Relaxed surfaces of HgFe2O4 (Fd-3m)

Miller indices refer to the conventional cell with roughly a = 8.8 Å. A slab's termination, or an adsorbate's site, needn't be the most stable one. Unless it was free, the lattice is the bulk crystal's, which may come from another functional.

A (100) slab with O added as an adsorbate (16 Fe, 8 Hg and 33 O atoms, net moment 2 μB), relaxed in r2SCAN+U with the first 15 atoms held:
57
Lattice="8.8314 0 0 0 8.8314 0 0 0 22.9034" pbc="T T F"
Hg 3.311 1.103 6.427
O 8.617 0.309 6.806
O 6.832 1.901 6.799
O 1.932 2.489 6.752
O 4.111 4.629 6.787
O 2.515 6.405 6.796
O 4.69 8.547 6.75
Fe 8.698 2.29 7.032
Fe 2.129 4.537 7.022
Fe 4.498 6.495 7.022
Fe 6.75 8.752 7.032
O 0.181 4.236 7.08
O 6.443 6.803 7.081
Hg 5.568 3.366 7.631
Hg 1.057 7.675 7.601
O 0.179 2.377 8.981
O 2.026 4.196 8.972
Fe 0.007 4.455 9.021
Fe 6.689 6.66 9.028
O 4.614 6.818 8.98
O 6.421 8.682 8.974
O 6.783 4.61 9.121
O 2.37 0.144 9.248
O 4.203 2.026 9.24
O 8.683 6.457 9.181
Fe 2.171 2.169 9.288
Fe 4.409 8.821 9.282
Hg 3.362 5.465 10.152
Hg 7.795 1.054 10.357
Fe 6.618 4.424 10.987
O 4.247 0.107 11.195
O 2.325 2.01 11.207
O 8.628 4.652 11.153
O 6.891 6.44 11.154
Fe 8.788 6.552 11.19
Fe 4.343 2.112 11.287
O 6.415 2.475 11.315
O 1.886 6.644 11.332
Fe 2.216 8.823 11.316
O 4.699 4.291 11.448
O 0.138 8.431 11.448
O 8.521 1.889 13.078
O 4.572 2.313 13.215
O 2.033 8.494 13.234
Fe 6.542 2.114 13.262
Hg 1.13 3.208 13.277
Fe 2.226 6.565 13.265
Hg 5.447 7.725 13.31
O 6.858 0.246 13.439
Fe 4.363 4.267 13.355
O 0.198 6.667 13.44
O 4.132 6.264 13.453
Fe 0.072 8.792 13.551
O 2.475 4.604 13.685
Hg 7.654 5.34 13.966
O 6.245 3.952 14.07
O 0.152 0.068 15.166

A (100) slab with O added as an adsorbate (16 Fe, 8 Hg and 33 O atoms), relaxed in r2SCAN+U with the first 15 atoms held:
57
Lattice="8.8314 0 0 0 8.8314 0 0 0 22.9034" pbc="T T F"
Hg 3.311 1.103 6.427
O 8.617 0.309 6.806
O 6.832 1.901 6.799
O 1.932 2.489 6.752
O 4.111 4.629 6.787
O 2.515 6.405 6.796
O 4.69 8.547 6.75
Fe 8.698 2.29 7.032
Fe 2.129 4.537 7.022
Fe 4.498 6.495 7.022
Fe 6.75 8.752 7.032
O 0.181 4.236 7.08
O 6.443 6.803 7.081
Hg 5.568 3.366 7.631
Hg 1.057 7.675 7.601
O 0.2 2.372 8.968
O 2.029 4.205 8.979
Fe 8.821 4.431 9.028
Fe 6.67 6.635 9.022
O 4.619 6.831 8.97
O 6.431 8.679 8.985
O 6.775 4.599 9.109
O 2.401 0.177 9.245
O 8.677 6.459 9.212
O 4.237 2.057 9.26
Fe 2.189 2.181 9.291
Fe 4.417 8.828 9.297
Hg 3.376 5.458 10.143
Hg 7.784 1.071 10.327
Fe 6.673 4.467 11.023
O 8.535 4.526 11.103
O 6.781 6.31 11.141
O 4.279 0.148 11.207
O 2.361 2.056 11.216
Fe 0.017 6.604 11.168
Fe 2.234 0.027 11.342
Fe 4.365 2.135 11.286
O 6.517 2.602 11.34
O 2.037 6.744 11.324
O 4.815 4.359 11.441
O 0.214 8.568 11.45
O 6.863 0.244 13.145
O 4.619 2.346 13.203
Fe 2.284 6.599 13.241
Fe 6.574 2.14 13.282
Hg 1.153 3.197 13.296
O 0.211 6.608 13.256
Hg 5.458 7.722 13.316
O 2.025 8.516 13.29
O 8.508 1.916 13.419
Fe 4.43 4.31 13.36
O 2.522 4.609 13.435
Fe 0.051 8.762 13.516
O 4.163 6.278 13.679
Hg 7.679 5.336 13.942
O 6.258 3.971 14.141
O 8.778 8.587 15.127

A (100) slab with O added as an adsorbate (16 Fe, 8 Hg and 33 O atoms), relaxed in r2SCAN+U with the first 15 atoms held:
57
Lattice="8.8314 0 0 0 8.8314 0 0 0 22.9034" pbc="T T F"
Hg 3.311 1.103 6.427
O 8.617 0.309 6.806
O 6.832 1.901 6.799
O 1.932 2.489 6.752
O 4.111 4.629 6.787
O 2.515 6.405 6.796
O 4.69 8.547 6.75
Fe 8.698 2.29 7.032
Fe 2.129 4.537 7.022
Fe 4.498 6.495 7.022
Fe 6.75 8.752 7.032
O 0.181 4.236 7.08
O 6.443 6.803 7.081
Hg 5.568 3.366 7.631
Hg 1.057 7.675 7.601
O 0.207 2.373 8.971
O 2.043 4.199 8.974
Fe 0.005 4.462 9.036
O 4.594 6.828 8.97
O 6.405 8.692 8.973
O 6.777 4.602 9.103
Fe 6.663 6.654 9.056
O 4.236 2.028 9.245
O 8.675 6.489 9.209
O 2.376 0.177 9.261
Fe 2.193 2.179 9.254
Fe 4.396 8.81 9.286
Hg 3.355 5.488 10.181
Hg 7.759 1.065 10.279
Fe 6.603 4.468 10.981
O 8.621 4.561 11.078
O 6.769 6.424 11.113
O 4.254 0.134 11.208
O 2.374 2.056 11.206
Fe 8.766 6.653 11.183
Fe 4.434 2.119 11.26
O 1.99 6.758 11.348
O 6.467 2.506 11.375
Fe 2.219 8.819 11.353
O 4.665 4.236 11.464
O 0.191 8.637 11.504
Hg 1.032 3.301 12.566
Hg 5.43 7.755 13.248
O 6.856 0.308 13.272
O 4.689 2.239 13.263
Fe 6.553 2.157 13.329
O 0.165 6.623 13.294
Fe 2.221 6.558 13.271
O 1.98 8.513 13.319
Fe 4.304 4.275 13.361
Fe 0.056 0.01 13.551
O 8.343 2.129 13.552
O 2.429 4.604 13.555
O 4.14 6.276 13.557
Hg 7.651 5.298 13.905
O 6.194 3.949 14.07
O 0 8.7 15.165

A (100) slab with O2H added as an adsorbate (16 Fe, 1 H, 8 Hg and 34 O atoms, net moment 3 μB), relaxed in r2SCAN+U with the first 15 atoms held:
59
Lattice="8.8314 0 0 0 8.8314 0 0 0 22.9034" pbc="T T F"
Hg 3.311 1.103 6.427
O 8.617 0.309 6.806
O 6.832 1.901 6.799
O 1.932 2.489 6.752
O 4.111 4.629 6.787
O 2.515 6.405 6.796
O 4.69 8.547 6.75
Fe 8.698 2.29 7.032
Fe 2.129 4.537 7.022
Fe 4.498 6.495 7.022
Fe 6.75 8.752 7.032
O 0.181 4.236 7.08
O 6.443 6.803 7.081
Hg 5.568 3.366 7.631
Hg 1.057 7.675 7.601
O 0.22 2.372 8.968
O 2.048 4.208 8.978
O 4.592 6.828 8.974
O 6.404 8.681 8.974
Fe 0.014 4.441 9.057
O 6.792 4.584 9.11
Fe 6.652 6.637 9.056
O 8.676 6.474 9.182
O 2.378 0.178 9.266
O 4.235 2.027 9.27
Fe 2.205 2.201 9.291
Fe 4.405 8.815 9.304
Hg 7.754 1.094 10.227
Hg 3.36 5.481 10.196
Fe 6.65 4.439 10.992
O 8.628 4.564 11.116
O 6.77 6.426 11.109
Fe 8.791 6.57 11.125
O 4.252 0.121 11.236
O 2.355 2.053 11.223
Fe 2.211 0.039 11.311
Fe 4.376 2.129 11.304
O 1.995 6.781 11.348
O 6.455 2.461 11.38
O 4.702 4.255 11.457
O 0.154 8.592 11.452
Hg 1.162 3.143 13.227
Fe 2.227 6.614 13.25
Hg 5.492 7.648 13.164
Fe 6.564 2.092 13.278
O 4.603 2.313 13.28
Fe 4.361 4.27 13.347
O 0.156 6.762 13.288
O 1.912 8.592 13.297
O 6.923 0.179 13.351
O 8.565 1.781 13.358
Fe 8.827 8.735 13.363
O 2.445 4.627 13.532
O 4.118 6.267 13.557
Hg 7.645 5.404 13.892
O 6.289 3.968 14.041
O 8.822 8.639 15.21
O 1.055 7.878 15.73
H 1.779 8.525 15.724

A (100) slab with O2H added as an adsorbate (16 Fe, 1 H, 8 Hg and 34 O atoms, net moment 1 μB), relaxed in r2SCAN+U with the first 15 atoms held:
59
Lattice="8.8314 0 0 0 8.8314 0 0 0 22.9034" pbc="T T F"
Hg 3.311 1.103 6.427
O 8.617 0.309 6.806
O 6.832 1.901 6.799
O 1.932 2.489 6.752
O 4.111 4.629 6.787
O 2.515 6.405 6.796
O 4.69 8.547 6.75
Fe 8.698 2.29 7.032
Fe 2.129 4.537 7.022
Fe 4.498 6.495 7.022
Fe 6.75 8.752 7.032
O 0.181 4.236 7.08
O 6.443 6.803 7.081
Hg 5.568 3.366 7.631
Hg 1.057 7.675 7.601
O 0.214 2.367 8.967
O 2.044 4.207 8.978
O 4.598 6.835 8.971
O 6.415 8.687 8.976
Fe 0.012 4.444 9.054
O 6.786 4.589 9.104
Fe 6.662 6.644 9.058
O 8.677 6.474 9.194
O 2.38 0.168 9.258
O 4.222 2.028 9.263
Fe 2.196 2.2 9.292
Fe 4.421 8.826 9.294
Hg 3.374 5.483 10.174
Hg 7.76 1.107 10.258
Fe 6.637 4.436 10.981
O 8.619 4.549 11.103
O 6.77 6.419 11.116
O 4.255 0.119 11.224
O 2.336 2.038 11.222
Fe 8.779 6.551 11.154
Fe 2.23 0.018 11.279
Fe 4.357 2.131 11.306
O 1.986 6.763 11.336
O 6.426 2.457 11.379
O 4.692 4.254 11.453
O 0.161 8.574 11.457
Hg 1.118 3.242 13.219
Fe 2.232 6.579 13.224
Hg 5.498 7.691 13.22
O 8.491 1.927 13.331
Fe 6.524 2.118 13.297
O 4.567 2.308 13.27
Fe 4.366 4.276 13.347
O 0.178 6.653 13.325
O 1.94 8.566 13.295
Fe 0.051 8.812 13.386
O 6.922 0.21 13.484
O 4.13 6.289 13.498
O 2.474 4.636 13.586
Hg 7.642 5.335 13.912
O 6.226 3.966 14.111
O 0.141 8.717 15.313
H 1.953 8.657 15.718
O 1.223 8.017 15.807

A (100) slab with O2H added as an adsorbate (16 Fe, 1 H, 8 Hg and 34 O atoms, net moment 3 μB), relaxed in r2SCAN+U with the first 15 atoms held:
59
Lattice="8.8314 0 0 0 8.8314 0 0 0 22.9034" pbc="T T F"
Hg 3.311 1.103 6.427
O 8.617 0.309 6.806
O 6.832 1.901 6.799
O 1.932 2.489 6.752
O 4.111 4.629 6.787
O 2.515 6.405 6.796
O 4.69 8.547 6.75
Fe 8.698 2.29 7.032
Fe 2.129 4.537 7.022
Fe 4.498 6.495 7.022
Fe 6.75 8.752 7.032
O 0.181 4.236 7.08
O 6.443 6.803 7.081
Hg 5.568 3.366 7.631
Hg 1.057 7.675 7.601
O 0.217 2.37 8.97
O 2.048 4.205 8.977
O 4.592 6.827 8.974
O 6.4 8.681 8.974
Fe 0.017 4.44 9.056
O 6.795 4.584 9.108
Fe 6.653 6.637 9.055
O 8.678 6.474 9.181
O 2.377 0.18 9.271
O 4.233 2.028 9.276
Fe 2.2 2.201 9.299
Fe 4.402 8.814 9.309
Hg 7.766 1.07 10.231
Hg 3.372 5.467 10.19
Fe 6.663 4.439 10.989
O 8.637 4.566 11.116
O 6.779 6.425 11.107
Fe 8.8 6.577 11.122
O 4.251 0.121 11.241
O 2.354 2.054 11.235
Fe 2.207 0.042 11.321
Fe 4.381 2.129 11.302
O 2.007 6.778 11.336
O 6.479 2.464 11.378
O 4.713 4.25 11.456
O 0.179 8.591 11.455
Hg 5.494 7.634 13.145
O 6.929 0.17 13.217
Hg 1.164 3.121 13.241
Fe 2.247 6.605 13.227
Fe 6.558 2.08 13.266
O 4.609 2.308 13.276
Fe 4.372 4.266 13.346
O 0.167 6.749 13.299
O 1.905 8.56 13.327
Fe 0.001 8.725 13.4
O 8.564 1.77 13.532
O 2.452 4.616 13.492
O 4.131 6.254 13.576
Hg 7.651 5.391 13.888
O 6.295 3.957 14.044
O 8.731 8.513 15.226
O 0.684 0.607 15.922
H 0.125 1.4 15.901

A (100) slab with O2H added as an adsorbate (16 Fe, 1 H, 8 Hg and 34 O atoms, net moment 1 μB), relaxed in r2SCAN+U with the first 15 atoms held:
59
Lattice="8.8314 0 0 0 8.8314 0 0 0 22.9034" pbc="T T F"
Hg 3.311 1.103 6.427
O 8.617 0.309 6.806
O 6.832 1.901 6.799
O 1.932 2.489 6.752
O 4.111 4.629 6.787
O 2.515 6.405 6.796
O 4.69 8.547 6.75
Fe 8.698 2.29 7.032
Fe 2.129 4.537 7.022
Fe 4.498 6.495 7.022
Fe 6.75 8.752 7.032
O 0.181 4.236 7.08
O 6.443 6.803 7.081
Hg 5.568 3.366 7.631
Hg 1.057 7.675 7.601
O 0.207 2.366 8.968
O 2.039 4.212 8.979
O 4.601 6.833 8.969
O 6.429 8.69 8.977
Fe 0.006 4.438 9.06
O 6.784 4.593 9.112
Fe 6.661 6.645 9.059
O 2.384 0.157 9.231
O 4.208 2.028 9.236
O 8.679 6.469 9.192
Fe 4.447 0 9.271
Fe 2.189 2.208 9.269
Hg 3.375 5.491 10.17
Hg 7.8 1.084 10.314
Fe 6.635 4.431 10.991
O 8.614 4.555 11.119
O 6.777 6.426 11.13
Fe 8.773 6.569 11.139
Fe 2.223 0.006 11.203
O 4.256 0.112 11.192
O 2.327 2.019 11.2
Fe 4.349 2.122 11.278
O 6.398 2.438 11.347
O 4.682 4.244 11.443
O 1.974 6.726 11.375
O 0.226 8.549 11.458
O 8.45 1.913 13.215
Hg 1.092 3.21 13.212
Fe 2.229 6.49 13.239
Fe 6.492 2.116 13.28
O 4.537 2.295 13.255
Fe 4.36 4.246 13.34
Hg 5.438 7.689 13.276
O 2.125 8.53 13.304
O 4.126 6.231 13.509
O 0.209 6.727 13.482
Fe 8.772 8.816 13.462
O 6.823 0.228 13.607
O 2.457 4.585 13.61
Hg 7.659 5.358 13.93
H 2.425 0.266 14.046
O 6.245 3.974 14.042
O 0.446 0.248 15.373
O 1.559 0.897 15.574

A (100) slab with O2H added as an adsorbate (16 Fe, 1 H, 8 Hg and 34 O atoms, net moment 3 μB), relaxed in r2SCAN+U with the first 15 atoms held:
59
Lattice="8.8314 0 0 0 8.8314 0 0 0 22.9034" pbc="T T F"
Hg 3.311 1.103 6.427
O 8.617 0.309 6.806
O 6.832 1.901 6.799
O 1.932 2.489 6.752
O 4.111 4.629 6.787
O 2.515 6.405 6.796
O 4.69 8.547 6.75
Fe 8.698 2.29 7.032
Fe 2.129 4.537 7.022
Fe 4.498 6.495 7.022
Fe 6.75 8.752 7.032
O 0.181 4.236 7.08
O 6.443 6.803 7.081
Hg 5.568 3.366 7.631
Hg 1.057 7.675 7.601
O 0.22 2.372 8.968
O 2.047 4.209 8.978
O 4.592 6.827 8.973
O 6.404 8.68 8.974
Fe 0.016 4.442 9.056
O 6.793 4.583 9.11
Fe 6.652 6.637 9.055
O 8.676 6.474 9.184
O 2.377 0.176 9.268
O 4.234 2.025 9.269
Fe 2.207 2.203 9.292
Fe 4.407 8.816 9.305
Hg 7.761 1.094 10.226
Hg 3.364 5.482 10.196
Fe 6.651 4.436 10.991
O 8.626 4.563 11.118
O 6.769 6.423 11.11
Fe 8.789 6.57 11.127
O 4.253 0.119 11.237
O 2.356 2.052 11.224
Fe 2.211 0.039 11.309
Fe 4.378 2.128 11.305
O 1.991 6.774 11.347
O 6.454 2.455 11.38
O 4.702 4.25 11.456
O 0.153 8.589 11.453
Hg 1.17 3.141 13.23
Fe 2.23 6.611 13.245
Hg 5.497 7.649 13.16
O 8.57 1.78 13.35
Fe 6.568 2.092 13.279
O 4.606 2.313 13.282
Fe 4.365 4.269 13.347
O 0.158 6.765 13.295
O 1.92 8.591 13.3
O 6.929 0.177 13.373
Fe 8.83 8.736 13.367
O 2.449 4.626 13.543
O 4.122 6.267 13.546
Hg 7.646 5.407 13.893
O 6.291 3.969 14.039
O 0.019 8.644 15.209
H 1.833 8.503 15.613
O 1.091 7.884 15.719

A (100) slab (16 Fe, 8 Hg and 32 O atoms), relaxed in r2SCAN+U with the first 15 atoms held:
56
Lattice="8.8314 0 0 0 8.8314 0 0 0 22.9034" pbc="T T F"
Hg 3.311 1.103 6.427
O 8.617 0.309 6.806
O 6.832 1.901 6.799
O 1.932 2.489 6.752
O 4.111 4.629 6.787
O 2.515 6.405 6.796
O 4.69 8.547 6.75
Fe 8.698 2.29 7.032
Fe 2.129 4.537 7.022
Fe 4.498 6.495 7.022
Fe 6.75 8.752 7.032
O 0.181 4.236 7.08
O 6.443 6.803 7.081
Hg 5.568 3.366 7.631
Hg 1.057 7.675 7.601
O 0.22 2.366 8.971
O 2.043 4.211 8.979
O 4.584 6.826 8.98
O 6.402 8.677 8.97
Fe 0.006 4.418 9.056
O 6.791 4.582 9.134
O 8.671 6.463 9.135
Fe 6.626 6.628 9.055
Fe 4.414 0 9.312
O 2.392 0.172 9.279
O 4.235 2.038 9.281
Fe 2.209 2.205 9.31
Hg 7.725 1.106 10.225
Hg 3.312 5.519 10.212
Fe 6.663 4.463 11.029
Fe 8.798 6.583 11.033
O 8.65 4.593 11.12
O 6.809 6.453 11.118
O 4.274 0.146 11.241
O 2.352 2.064 11.239
Fe 2.249 0.052 11.325
Fe 4.376 2.159 11.327
O 6.472 2.475 11.407
O 4.7 4.282 11.419
O 1.929 6.763 11.417
O 0.155 8.571 11.404
Fe 0.062 0.032 13.318
Fe 6.564 2.184 13.324
O 4.612 2.399 13.293
Hg 1.15 3.277 13.307
Fe 4.388 4.36 13.312
Fe 2.244 6.687 13.309
Hg 5.485 7.776 13.308
O 2.012 8.643 13.298
O 8.551 1.938 13.533
O 4.147 6.346 13.536
O 6.912 0.282 13.568
O 2.487 4.704 13.564
O 6.329 4.112 13.918
O 0.288 6.924 13.881
Hg 7.725 5.519 13.998
